Relaxed crystal structures

NaLi2As (P63/mmc), relaxed in r2SCAN:
{"group": "P6_3/mmc", "cell": {"a": 4.594, "c": 7.346}, "sites": [["Na", "2a", 0, 0, 0], ["As", "2c", "1/3", "2/3", 0.25], ["Li", "4f", "1/3", "2/3", 0.5943]]}

KLi2As (P63/mmc), relaxed in r2SCAN:
{"group": "P6_3/mmc", "cell": {"a": 4.417, "c": 11.362}, "sites": [["As", "2a", 0, 0, 0], ["K", "2c", "1/3", "2/3", 0.25], ["Li", "4f", "1/3", "2/3", 0.5277]]}

KLi2Sb (P63/mmc), relaxed in r2SCAN:
{"group": "P6_3/mmc", "cell": {"a": 4.74, "c": 11.722}, "sites": [["Sb", "2a", 0, 0, 0], ["K", "2c", "1/3", "2/3", 0.25], ["Li", "4f", "1/3", "2/3", 0.5304]]}

CsLi2Sb (P63/mmc), relaxed in r2SCAN:
{"group": "P6_3/mmc", "cell": {"a": 4.81, "c": 12.98}, "sites": [["Sb", "2a", 0, 0, 0], ["Cs", "2c", "1/3", "2/3", 0.25], ["Li", "4f", "1/3", "2/3", 0.5202]]}

NaLi2As (P63/mmc), relaxed in r2SCAN:
{"group": "P6_3/mmc", "cell": {"a": 4.328, "c": 10.025}, "sites": [["As", "2a", 0, 0, 0], ["Na", "2c", "1/3", "2/3", 0.25], ["Li", "4f", "1/3", "2/3", 0.5432]]}

Ba2PtO (P63/mmc), relaxed in r2SCAN:
{"group": "P6_3/mmc", "cell": {"a": 4.112, "c": 14.349}, "sites": [["O", "2a", 0, 0, 0], ["Pt", "2c", "1/3", "2/3", 0.25], ["Ba", "4f", "1/3", "2/3", 0.6065]]}
